Relaxed point defects in BeGeN2 (Pna21)

Each is one defect in a periodic cell, named by the atoms that it adds and removes. Nearby atoms may have rearranged, and its site needn't be the most stable one. Unless it was free, the lattice is the bulk crystal's, which may come from another functional.

One interstitial Cl atom (Be32ClGe32N64, charge +1), loosely relaxed in r2SCAN:
129
Lattice="0 5.9063 -9.6753 0 -5.9063 -9.6753 -10.2882 5.9063 0" pbc="T T T"
Cl -10.142 6.146 -18.257
N -2.169 2.259 -17.587
N -4.681 3.756 -17.472
N -7.284 5.15 -17.465
Ge -3.018 0.721 -16.909
Ge -5.599 2.221 -16.93
Be -8.139 3.698 -16.917
N -9.738 6.934 -16.921
Be -0.614 -1.07 -16.814
N -0.411 -0.727 -15.168
N -8.077 3.65 -15.174
N -2.946 3.631 -15.176
N -5.512 5.224 -15.161
N -5.601 2.161 -15.059
N -3.025 0.796 -15.039
N -0.508 2.256 -14.922
N -8.094 6.712 -14.913
Ge -2.131 -0.747 -14.48
Be -4.725 0.743 -14.509
Be -7.282 2.23 -14.534
Be -2.181 2.233 -14.453
Ge -9.806 3.681 -14.524
Ge -4.674 3.69 -14.512
Be -9.874 6.658 -14.547
Ge -7.219 5.148 -14.445
N -7.315 2.315 -12.791
N -9.914 6.588 -12.759
N -4.772 0.682 -12.749
N -2.217 2.268 -12.722
N -9.797 3.779 -12.664
N -2.112 5.107 -12.656
N -4.771 6.589 -12.74
N -7.331 8.201 -12.703
N -2.107 -0.797 -12.617
N -4.668 3.757 -12.639
N -7.234 5.111 -12.586
N -9.798 9.657 -12.601
Ge -0.489 -3.619 -12.191
Ge -8.108 0.756 -12.205
Be -2.996 -2.212 -12.08
Be -5.555 -0.737 -12.089
Be -0.407 -0.724 -12.096
Ge -3.045 0.729 -12.071
Ge -5.592 2.23 -12.098
Ge -0.47 2.211 -12.101
Be -8.114 3.703 -12.08
Be -2.993 3.683 -12.094
Be -5.547 5.172 -12.071
Ge -8.18 6.652 -12.086
Be -9.843 0.787 -10.352
N -0.447 5.097 -10.445
N -0.476 -3.701 -10.335
N -2.951 -2.284 -10.324
N -5.537 -0.678 -10.325
N -0.375 -0.688 -10.339
N -8.14 0.826 -10.343
N -8.083 3.638 -10.323
N -2.974 3.594 -10.339
N -5.509 5.231 -10.318
N -8.095 9.557 -10.302
N -3.055 0.772 -10.202
N -0.486 2.111 -10.225
N -5.616 2.157 -10.226
N -8.185 6.708 -10.209
N -3.027 6.69 -10.218
N -5.607 8.066 -10.199
Be -2.141 -3.7 -9.693
Ge -4.688 -2.208 -9.67
Ge -7.275 -0.698 -9.675
Ge -2.107 -0.748 -9.676
Be -4.745 0.734 -9.67
Be -7.291 2.225 -9.698
Be -2.176 2.184 -9.67
Ge -9.821 3.689 -9.69
Ge -4.698 3.68 -9.673
Ge -2.17 5.121 -9.694
Ge -7.248 5.183 -9.669
Be -9.876 6.622 -9.68
Be -4.723 6.649 -9.661
Be -7.297 8.128 -9.661
Ge -9.836 9.512 -9.68
N -4.784 0.678 -7.907
N -2.213 2.243 -7.905
N -7.278 2.319 -7.916
N -9.902 6.564 -7.92
N -4.746 6.599 -7.907
N -7.337 8.195 -7.905
N -2.097 -0.808 -7.796
N -9.807 3.824 -7.812
N -4.664 3.762 -7.802
N -2.182 5.039 -7.795
N -7.23 5.133 -7.792
N -9.859 9.546 -7.776
Be -3.01 -2.211 -7.26
Be -0.392 -0.705 -7.263
Ge -3.053 0.709 -7.259
Be -8.111 3.717 -7.257
Be -5.536 5.181 -7.256
Ge -8.171 6.654 -7.256
Be -5.557 -0.742 -7.246
Ge -0.489 2.128 -7.235
Ge -5.555 2.248 -7.244
Be -3.026 3.659 -7.244
Ge -0.537 -3.434 -7.084
Ge -7.952 0.825 -7.075
N -0.364 -0.669 -5.485
N -8.08 3.625 -5.493
N -2.953 3.625 -5.488
N -5.497 5.228 -5.5
N -3.045 0.784 -5.388
N -0.468 2.142 -5.36
N -5.598 2.168 -5.367
N -8.178 6.702 -5.377
Ge -7.231 5.165 -4.864
Ge -2.111 -0.737 -4.848
Be -4.729 0.74 -4.826
Be -7.267 2.234 -4.76
Be -2.181 2.206 -4.846
Ge -9.789 3.734 -4.773
Ge -4.675 3.692 -4.815
Be -9.875 6.644 -4.833
N -2.23 2.279 -3.102
N -7.232 5.102 -2.992
N -9.908 6.601 -3.041
N -4.674 3.755 -2.944
Be -0.438 -0.781 -2.477
Ge -3.033 0.732 -2.425
Ge -5.595 2.223 -2.395
Be -8.118 3.703 -2.389

One interstitial Cl atom (Be32ClGe32N64, charge +3), loosely relaxed in r2SCAN:
129
Lattice="0 5.9063 -9.6753 0 -5.9063 -9.6753 -10.2882 5.9063 0" pbc="T T T"
N -2.191 2.265 -17.58
N -9.897 6.601 -17.607
N -4.672 3.741 -17.453
N -7.237 5.117 -17.496
Be -0.412 -0.749 -16.926
Ge -3.025 0.735 -16.911
Ge -5.601 2.212 -16.913
Be -8.125 3.67 -16.93
N -0.358 -0.673 -15.178
N -2.937 3.618 -15.157
N -5.504 5.228 -15.153
N -8.08 3.622 -15.144
N -3.039 0.789 -15.037
N -0.463 2.144 -15.048
N -5.623 2.154 -15.013
N -8.169 6.689 -15.032
Be -7.311 2.204 -14.603
Ge -2.088 -0.732 -14.504
Be -4.714 0.726 -14.51
Be -2.158 2.203 -14.496
Ge -9.84 3.681 -14.534
Ge -4.663 3.691 -14.514
Ge -7.228 5.158 -14.493
Be -9.888 6.64 -14.487
N -4.759 0.652 -12.724
N -2.199 2.266 -12.735
N -9.852 3.746 -12.668
N -9.916 6.578 -12.743
N -4.77 6.559 -12.712
N -7.333 8.155 -12.744
N -2.101 -0.808 -12.631
N -4.683 3.74 -12.621
N -7.25 5.115 -12.631
N -2.119 5.089 -12.626
N -9.812 9.643 -12.635
N -7.402 2.217 -12.436
Ge -8.283 0.515 -12.257
Ge -5.568 2.196 -12.171
Ge -0.486 -3.692 -12.109
Be -2.977 -2.227 -12.063
Be -5.536 -0.767 -12.066
Be -0.43 -0.738 -12.093
Ge -3.001 0.719 -12.082
Ge -0.462 2.21 -12.083
Be -2.964 3.685 -12.08
Be -8.241 3.848 -12.146
Be -5.561 5.158 -12.072
Ge -8.189 6.645 -12.078
Be -7.936 2.252 -10.754
N -8.398 0.614 -10.403
N -8.256 3.773 -10.419
N -2.952 -2.284 -10.311
N -5.519 -0.667 -10.305
N -0.402 -0.66 -10.333
N -2.895 3.64 -10.318
N -5.535 5.201 -10.309
N -0.393 5.201 -10.344
N -8.093 9.497 -10.34
N -0.486 -3.756 -10.229
N -2.992 0.772 -10.207
N -5.25 2.146 -10.167
N -0.463 2.151 -10.21
N -8.183 6.7 -10.204
N -3.052 6.688 -10.198
N -5.62 8.056 -10.198
Be -2.182 -3.704 -9.661
Ge -4.683 -2.236 -9.656
Ge -7.282 -0.786 -9.709
Ge -2.104 -0.761 -9.655
Be -9.958 0.701 -9.697
Be -2.128 2.202 -9.653
Ge -9.927 3.715 -9.657
Ge -7.273 5.177 -9.662
Ge -2.086 5.186 -9.654
Be -9.88 6.647 -9.667
Be -7.304 8.102 -9.663
Ge -9.83 9.582 -9.675
Be -4.551 0.632 -9.617
Ge -4.549 3.821 -9.596
Be -4.734 6.663 -9.649
Cl -6.697 1.83 -9.293
N -4.708 0.673 -7.863
N -2.185 2.268 -7.898
N -9.909 6.577 -7.906
N -4.765 6.582 -7.891
N -7.334 8.179 -7.895
N -2.079 -0.822 -7.784
N -9.8 3.734 -7.797
N -7.243 5.111 -7.79
N -2.085 5.117 -7.782
N -9.803 9.658 -7.798
N -7.218 2.313 -7.671
N -4.635 3.764 -7.744
Ge -0.447 2.219 -7.262
Ge -8.183 6.649 -7.253
Ge -0.465 -3.69 -7.24
Be -2.973 -2.228 -7.239
Be -5.529 -0.75 -7.233
Be -0.401 -0.749 -7.242
Ge -8.226 0.626 -7.188
Ge -2.957 0.709 -7.214
Be -2.924 3.7 -7.212
Be -8.159 3.779 -7.236
Be -5.533 5.177 -7.222
Ge -5.386 2.211 -7.061
N -0.368 -0.706 -5.504
N -8.081 3.596 -5.515
N -2.92 3.629 -5.47
N -5.484 5.211 -5.482
N -0.465 2.151 -5.395
N -8.168 6.68 -5.36
N -3.021 0.779 -5.35
N -5.56 2.162 -5.259
Ge -7.22 5.126 -4.883
Be -9.915 6.629 -4.875
Ge -2.095 -0.755 -4.82
Be -4.696 0.713 -4.769
Be -7.29 2.203 -4.799
Be -2.149 2.204 -4.819
Ge -9.825 3.67 -4.832
Ge -4.627 3.712 -4.759
N -2.215 2.262 -3.065
N -10.002 6.56 -3.145
N -7.213 5.018 -3.013
N -4.661 3.742 -2.905
Be -0.458 -0.771 -2.424
Ge -3.033 0.72 -2.398
Ge -5.6 2.201 -2.396
Be -8.126 3.626 -2.426

One interstitial Cl atom (Be32ClGe32N64, atomic moments summing to 0.8 μB), loosely relaxed in r2SCAN:
129
Lattice="0 5.9063 -9.6753 0 -5.9063 -9.6753 -10.2882 5.9063 0" pbc="T T T"
N -2.22 2.26 -17.581
N -4.688 3.736 -17.471
N -7.263 5.116 -17.461
N -9.975 6.565 -17.549
Be -0.445 -0.758 -16.894
Ge -3.054 0.725 -16.922
Ge -5.617 2.203 -16.933
Be -8.129 3.677 -16.918
N -8.093 3.619 -15.152
N -2.918 3.63 -15.186
N -5.543 5.249 -15.201
N -0.384 -0.695 -15.144
N -3.035 0.784 -15.058
N -5.603 2.16 -15.056
N -0.474 2.151 -15.018
N -8.216 6.657 -14.976
Ge -4.662 3.729 -14.598
Ge -2.122 -0.752 -14.497
Be -4.709 0.693 -14.549
Be -7.309 2.207 -14.506
Be -2.165 2.204 -14.489
Ge -9.831 3.676 -14.493
Ge -7.253 5.144 -14.475
Be -9.898 6.626 -14.458
N -4.734 0.602 -12.838
N -4.639 3.818 -12.756
N -4.78 6.585 -12.754
N -7.305 2.266 -12.706
N -2.194 2.261 -12.733
N -9.921 6.575 -12.715
N -7.353 8.166 -12.731
N -2.101 -0.814 -12.631
N -9.82 3.73 -12.622
N -7.251 5.085 -12.603
N -2.086 5.127 -12.643
N -9.825 9.65 -12.601
Ge -5.481 2.224 -12.306
Ge -0.475 -3.695 -12.079
Be -2.989 -2.225 -12.091
Be -5.549 -0.753 -12.103
Be -0.421 -0.751 -12.084
Ge -8.193 0.737 -12.056
Ge -3.026 0.719 -12.063
Ge -0.462 2.21 -12.063
Be -8.143 3.667 -12.055
Be -2.941 3.706 -12.099
Be -5.555 5.154 -12.113
Ge -8.181 6.623 -12.068
N -4.545 2.179 -10.707
N -2.954 -2.302 -10.324
N -5.496 -0.693 -10.337
N -0.38 -0.668 -10.329
N -8.234 3.632 -10.288
N -2.766 3.708 -10.326
N -5.526 5.166 -10.343
N -0.369 5.22 -10.325
N -8.069 9.529 -10.311
N -0.515 -3.753 -10.195
N -8.406 0.684 -10.191
N -2.871 0.705 -10.193
N -0.415 2.153 -10.194
N -8.166 6.661 -10.195
N -3.059 6.695 -10.213
N -5.617 8.04 -10.212
Cl -6.289 1.926 -9.83
Be -2.196 -3.708 -9.666
Ge -4.689 -2.242 -9.672
Ge -7.26 -0.726 -9.661
Be -4.51 0.668 -9.713
Be -2.082 2.205 -9.659
Ge -4.502 3.739 -9.714
Ge -7.267 5.106 -9.653
Be -9.861 6.638 -9.653
Be -4.746 6.623 -9.673
Be -7.303 8.096 -9.663
Ge -9.805 9.603 -9.661
Ge -2.075 -0.807 -9.636
Be -9.979 0.683 -9.645
Ge -9.936 3.724 -9.64
Ge -2.059 5.223 -9.641
Be -8.012 2.189 -9.41
N -4.746 0.676 -7.929
N -2.188 2.267 -7.904
N -9.918 6.573 -7.893
N -4.788 6.564 -7.913
N -7.352 8.163 -7.903
N -2.103 -0.812 -7.766
N -9.879 3.747 -7.764
N -4.687 3.713 -7.838
N -7.27 5.078 -7.779
N -2.12 5.107 -7.774
N -9.821 9.654 -7.781
N -7.543 2.263 -7.72
Be -5.568 -0.729 -7.271
Ge -5.675 2.2 -7.295
Be -5.575 5.135 -7.267
Ge -0.499 -3.698 -7.212
Be -2.981 -2.223 -7.248
Be -0.429 -0.74 -7.215
Ge -8.259 0.666 -7.155
Ge -3.033 0.735 -7.245
Ge -0.458 2.214 -7.243
Be -8.203 3.707 -7.161
Be -2.991 3.672 -7.248
Ge -8.182 6.625 -7.243
N -0.371 -0.678 -5.471
N -2.958 3.621 -5.493
N -5.533 5.199 -5.515
N -3.048 0.792 -5.373
N -5.641 2.15 -5.405
N -0.472 2.152 -5.371
N -8.114 3.648 -5.431
N -8.181 6.7 -5.366
Ge -2.106 -0.729 -4.833
Be -4.748 0.744 -4.849
Be -7.326 2.204 -4.819
Be -2.168 2.208 -4.828
Ge -9.843 3.689 -4.793
Ge -4.698 3.664 -4.848
Ge -7.255 5.175 -4.807
Be -9.877 6.646 -4.819
N -2.205 2.264 -3.07
N -9.914 6.594 -3.07
N -4.685 3.726 -2.97
N -7.249 5.12 -2.929
Be -0.409 -0.735 -2.401
Ge -3.044 0.728 -2.417
Ge -5.616 2.208 -2.412
Be -8.127 3.687 -2.394

One interstitial Cl atom (Be32ClGe32N64, charge +2, atomic moments summing to 0.8 μB), loosely relaxed in r2SCAN:
129
Lattice="0 5.9063 -9.6753 0 -5.9063 -9.6753 -10.2882 5.9063 0" pbc="T T T"
Cl -10.141 6.154 -18.202
N -2.186 2.258 -17.592
N -4.685 3.755 -17.474
N -7.283 5.14 -17.471
Ge -3.036 0.72 -16.912
Ge -5.603 2.22 -16.929
Be -8.135 3.694 -16.916
Be -0.655 -1.122 -16.809
N -0.395 -0.693 -15.206
N -8.077 3.647 -15.175
N -2.944 3.63 -15.174
N -5.513 5.225 -15.162
N -5.602 2.161 -15.058
N -3.026 0.8 -15.045
N -0.501 2.239 -14.93
N -8.113 6.702 -14.93
Ge -2.127 -0.734 -14.483
Be -4.728 0.742 -14.508
Be -7.282 2.226 -14.531
Ge -9.803 3.691 -14.53
Ge -4.675 3.688 -14.51
Be -9.868 6.661 -14.51
Be -2.193 2.228 -14.449
Ge -7.217 5.139 -14.443
N -7.314 2.316 -12.786
N -9.911 6.588 -12.757
N -4.772 0.68 -12.75
N -2.217 2.267 -12.724
N -9.801 3.784 -12.67
N -4.774 6.589 -12.742
N -7.333 8.195 -12.71
N -2.101 -0.796 -12.623
N -4.668 3.758 -12.639
N -7.236 5.111 -12.589
N -2.111 5.108 -12.646
N -9.805 9.655 -12.595
Ge -0.496 -3.607 -12.186
Ge -8.094 0.755 -12.197
Be -2.999 -2.212 -12.082
Be -5.552 -0.739 -12.089
Be -0.408 -0.723 -12.094
Ge -3.046 0.727 -12.074
Ge -5.587 2.23 -12.1
Ge -0.475 2.207 -12.098
Be -8.113 3.703 -12.08
Be -2.996 3.682 -12.094
Be -5.548 5.172 -12.07
Ge -8.177 6.651 -12.077
Be -9.857 0.752 -10.446
N -0.439 5.105 -10.409
N -0.476 -3.722 -10.32
N -2.951 -2.285 -10.325
N -5.534 -0.679 -10.326
N -0.376 -0.696 -10.339
N -8.157 0.811 -10.326
N -8.084 3.634 -10.321
N -2.974 3.588 -10.341
N -5.513 5.228 -10.318
N -8.096 9.546 -10.305
N -3.053 0.77 -10.205
N -0.489 2.104 -10.225
N -5.617 2.152 -10.227
N -8.189 6.705 -10.205
N -3.031 6.689 -10.218
N -5.61 8.063 -10.2
Be -2.149 -3.702 -9.698
Ge -4.69 -2.213 -9.673
Ge -7.27 -0.712 -9.684
Ge -2.108 -0.75 -9.676
Be -4.743 0.732 -9.671
Be -7.289 2.223 -9.699
Be -2.179 2.179 -9.669
Ge -9.821 3.682 -9.696
Ge -4.7 3.679 -9.677
Ge -2.183 5.119 -9.699
Ge -7.249 5.182 -9.668
Be -9.875 6.614 -9.68
Be -4.73 6.647 -9.664
Be -7.295 8.121 -9.66
Ge -9.831 9.495 -9.684
N -4.781 0.677 -7.906
N -2.215 2.239 -7.902
N -7.26 2.329 -7.915
N -9.898 6.564 -7.917
N -4.756 6.598 -7.91
N -7.341 8.193 -7.902
N -2.094 -0.814 -7.793
N -9.804 3.831 -7.809
N -4.658 3.767 -7.805
N -2.184 5.044 -7.802
N -7.23 5.131 -7.791
N -9.865 9.547 -7.783
N -9.658 1.188 -7.369
Be -3.031 -2.204 -7.258
Be -0.4 -0.692 -7.254
Ge -3.05 0.703 -7.255
Be -5.538 5.181 -7.256
Be -5.546 -0.747 -7.246
Ge -0.491 2.12 -7.235
Ge -5.534 2.255 -7.24
Be -8.101 3.722 -7.248
Be -3.028 3.653 -7.246
Ge -8.168 6.651 -7.249
Ge -0.599 -3.366 -7.068
Ge -7.875 0.82 -7.073
N -0.365 -0.671 -5.476
N -8.079 3.623 -5.489
N -2.943 3.633 -5.491
N -5.495 5.228 -5.5
N -3.042 0.787 -5.385
N -5.595 2.17 -5.366
N -0.466 2.15 -5.357
N -8.181 6.7 -5.367
Ge -7.226 5.165 -4.861
Ge -2.115 -0.736 -4.84
Be -4.728 0.741 -4.823
Be -7.268 2.237 -4.763
Be -2.181 2.21 -4.843
Ge -9.784 3.734 -4.767
Ge -4.669 3.696 -4.813
Be -9.873 6.644 -4.824
N -2.231 2.279 -3.099
N -7.232 5.098 -2.989
N -9.909 6.601 -2.999
N -4.674 3.754 -2.944
Be -0.446 -0.788 -2.469
Ge -3.041 0.734 -2.424
Ge -5.597 2.221 -2.395
Be -8.117 3.697 -2.392

One interstitial Na atom (Be32Ge32N64Na, charge +1), loosely relaxed in r2SCAN:
129
Lattice="0 5.9063 -9.6753 0 -5.9063 -9.6753 -10.2882 5.9063 0" pbc="T T T"
N -2.206 2.279 -17.579
N -9.935 6.591 -17.58
N -4.672 3.745 -17.459
N -7.287 5.081 -17.495
Be -0.422 -0.74 -16.92
Ge -3.039 0.741 -16.919
Ge -5.614 2.219 -16.916
Be -8.138 3.68 -16.913
N -0.368 -0.681 -15.164
N -8.089 3.631 -15.157
N -2.94 3.639 -15.161
N -5.515 5.23 -15.155
N -3.04 0.794 -15.045
N -5.61 2.165 -15.042
N -0.467 2.157 -15.049
N -8.185 6.695 -15.029
Ge -2.101 -0.735 -14.51
Be -4.732 0.74 -14.504
Be -7.304 2.213 -14.501
Be -2.159 2.218 -14.508
Ge -9.823 3.688 -14.501
Ge -4.671 3.692 -14.504
Ge -7.249 5.163 -14.496
Be -9.885 6.642 -14.492
N -2.199 2.279 -12.753
N -4.769 0.677 -12.736
N -7.345 2.273 -12.736
N -9.919 6.582 -12.74
N -4.769 6.587 -12.733
N -7.344 8.164 -12.746
N -2.098 -0.8 -12.637
N -9.821 3.746 -12.629
N -4.668 3.757 -12.633
N -7.246 5.109 -12.626
N -2.102 5.113 -12.618
N -9.832 9.648 -12.637
Ge -0.465 -3.688 -12.083
Be -2.979 -2.215 -12.075
Be -5.557 -0.745 -12.083
Be -0.412 -0.744 -12.086
Ge -8.188 0.731 -12.102
Ge -3.018 0.733 -12.122
Ge -5.599 2.231 -12.114
Ge -0.47 2.213 -12.091
Be -8.138 3.702 -12.1
Be -2.979 3.696 -12.082
Be -5.555 5.17 -12.082
Ge -8.184 6.632 -12.083
N -8.171 9.411 -10.375
N -2.945 -2.27 -10.316
N -5.544 -0.707 -10.318
N -0.377 -0.683 -10.325
N -2.936 3.636 -10.319
N -8.121 3.673 -10.343
N -5.522 5.233 -10.319
N -0.376 5.215 -10.321
N -0.466 -3.751 -10.206
N -8.19 0.753 -10.224
N -2.987 0.789 -10.245
N -0.493 2.133 -10.216
N -5.58 2.198 -10.242
N -8.193 6.681 -10.209
N -3.045 6.704 -10.204
N -5.625 8.064 -10.206
Ge -7.359 -0.924 -9.769
Be -4.543 0.76 -9.761
Be -2.163 -3.695 -9.661
Ge -4.678 -2.231 -9.659
Ge -2.096 -0.744 -9.658
Be -9.885 0.729 -9.666
Be -2.15 2.215 -9.665
Be -7.395 2.35 -9.747
Ge -9.847 3.694 -9.658
Ge -4.663 3.715 -9.663
Ge -7.251 5.183 -9.654
Ge -2.112 5.181 -9.662
Be -9.882 6.634 -9.662
Be -4.735 6.65 -9.659
Be -7.317 8.064 -9.661
Ge -9.888 9.559 -9.659
Na -6.384 0.783 -8.899
N -4.695 0.72 -7.853
N -7.348 2.306 -7.862
N -2.182 2.282 -7.9
N -9.913 6.586 -7.901
N -4.773 6.595 -7.9
N -7.347 8.174 -7.907
N -2.093 -0.792 -7.786
N -9.82 3.747 -7.786
N -4.66 3.782 -7.783
N -7.246 5.114 -7.782
N -2.103 5.121 -7.787
N -9.825 9.651 -7.793
Ge -0.478 -3.681 -7.245
Be -2.978 -2.21 -7.24
Be -5.516 -0.773 -7.204
Be -0.407 -0.739 -7.24
Ge -8.234 0.725 -7.206
Ge -2.983 0.746 -7.21
Ge -0.454 2.217 -7.235
Ge -5.567 2.293 -7.162
Be -8.135 3.705 -7.223
Be -2.969 3.703 -7.24
Be -5.553 5.188 -7.237
Ge -8.182 6.641 -7.238
N -0.372 -0.679 -5.485
N -8.091 3.633 -5.472
N -2.941 3.633 -5.481
N -5.516 5.227 -5.475
N -0.465 2.16 -5.364
N -8.182 6.698 -5.363
N -3.026 0.797 -5.345
N -5.603 2.177 -5.324
Ge -2.1 -0.737 -4.813
Be -4.721 0.74 -4.809
Be -7.307 2.216 -4.812
Be -2.155 2.217 -4.81
Ge -9.831 3.689 -4.832
Ge -4.664 3.709 -4.796
Ge -7.252 5.169 -4.822
Be -9.878 6.644 -4.824
N -2.199 2.276 -3.056
N -9.923 6.584 -3.068
N -4.672 3.749 -2.932
N -7.257 5.097 -2.943
Be -8.161 3.652 -2.455
Be -0.416 -0.743 -2.409
Ge -3.035 0.737 -2.403
Ge -5.61 2.216 -2.407

One interstitial Na atom (Be32Ge32N64Na, charge -1), loosely relaxed in r2SCAN:
129
Lattice="0 5.9063 -9.6753 0 -5.9063 -9.6753 -10.2882 5.9063 0" pbc="T T T"
N -2.198 2.265 -17.582
N -9.916 6.555 -17.565
N -4.665 3.739 -17.472
N -7.229 5.084 -17.477
Be -0.404 -0.758 -16.929
Ge -3.054 0.735 -16.945
Ge -5.612 2.215 -16.936
Be -8.124 3.672 -16.935
N -0.374 -0.693 -15.18
N -8.083 3.636 -15.177
N -2.932 3.638 -15.164
N -5.509 5.229 -15.173
N -3.057 0.795 -15.074
N -5.606 2.167 -15.062
N -8.169 6.696 -15.036
N -0.549 2.057 -14.924
Ge -2.121 -0.733 -14.555
Be -4.721 0.74 -14.519
Be -7.302 2.213 -14.527
Be -2.182 2.199 -14.463
Ge -9.823 3.687 -14.517
Ge -4.667 3.695 -14.52
Ge -7.24 5.165 -14.503
Be -9.882 6.631 -14.487
N -4.767 0.684 -12.76
N -7.329 2.273 -12.774
N -9.885 6.612 -12.785
N -2.146 -0.786 -12.7
N -2.214 2.282 -12.723
N -9.825 3.771 -12.654
N -4.76 6.591 -12.743
N -7.326 8.171 -12.726
N -9.806 9.671 -12.722
N -4.67 3.759 -12.645
N -7.227 5.122 -12.644
N -2.113 5.118 -12.618
Be -0.469 -0.665 -12.215
Ge -0.465 -3.667 -12.085
Be -2.982 -2.206 -12.112
Be -5.549 -0.728 -12.08
Ge -3.036 0.741 -12.09
Ge -8.178 0.753 -12.096
Ge -5.592 2.226 -12.123
Ge -0.44 2.257 -12.147
Be -8.107 3.702 -12.105
Be -2.984 3.699 -12.082
Be -5.548 5.176 -12.086
Ge -8.175 6.639 -12.093
N -0.552 -0.378 -10.594
N -8.023 3.635 -10.414
N -0.389 5.209 -10.364
N -0.508 -3.763 -10.262
N -2.944 -2.255 -10.344
N -5.509 -0.676 -10.323
N -2.951 3.646 -10.328
N -5.513 5.239 -10.325
N -8.088 9.544 -10.34
N -8.166 0.797 -10.219
N -3.091 0.826 -10.217
N -5.565 2.162 -10.246
N -0.472 2.223 -10.249
N -8.192 6.695 -10.219
N -3.051 6.71 -10.211
N -5.609 8.073 -10.21
Be -9.972 0.671 -9.762
Be -7.155 2.23 -9.771
Ge -9.985 4.123 -9.758
Be -2.126 -3.679 -9.683
Ge -4.67 -2.215 -9.671
Ge -7.245 -0.74 -9.682
Ge -2.142 -0.69 -9.694
Be -4.723 0.747 -9.675
Be -2.161 2.228 -9.691
Ge -4.676 3.705 -9.673
Ge -7.266 5.143 -9.677
Ge -2.116 5.18 -9.686
Be -4.737 6.648 -9.674
Be -9.916 6.725 -9.724
Be -7.309 8.115 -9.679
Ge -9.82 9.608 -9.684
Na -9.06 2.381 -8.861
N -4.745 0.666 -7.911
N -7.265 2.236 -7.875
N -2.188 2.265 -7.922
N -9.92 6.568 -7.935
N -4.785 6.58 -7.919
N -7.347 8.161 -7.917
N -2.083 -0.805 -7.813
N -4.665 3.743 -7.798
N -7.241 5.089 -7.79
N -2.104 5.115 -7.808
N -9.811 9.645 -7.807
Be -2.969 -2.218 -7.256
Be -5.537 -0.749 -7.256
Ge -3.009 0.72 -7.252
Ge -0.452 2.204 -7.262
Be -2.976 3.684 -7.267
Ge -8.186 6.612 -7.264
Be -0.384 -0.788 -7.189
Ge -8.149 0.684 -7.21
Ge -5.555 2.198 -7.227
Be -5.557 5.162 -7.249
Ge -0.522 -3.741 -7.102
N -9.766 3.656 -7.12
Be -8.05 3.686 -7.081
N -2.946 3.626 -5.518
N -5.491 5.239 -5.49
N -0.399 -0.598 -5.431
N -3.042 0.795 -5.379
N -5.574 2.148 -5.359
N -0.463 2.168 -5.39
N -7.949 3.633 -5.374
N -8.175 6.696 -5.386
Ge -9.81 3.67 -5.04
Ge -2.105 -0.725 -4.809
Be -4.712 0.74 -4.826
Be -7.259 2.214 -4.789
Be -2.156 2.216 -4.844
Ge -4.67 3.694 -4.831
Ge -7.213 5.197 -4.792
Be -9.88 6.66 -4.814
N -2.203 2.284 -3.096
N -9.902 6.609 -3.074
N -4.678 3.753 -2.957
N -7.229 5.139 -2.927
Be -0.395 -0.751 -2.471
Be -8.145 3.699 -2.454
Ge -3.026 0.751 -2.411
Ge -5.601 2.219 -2.408
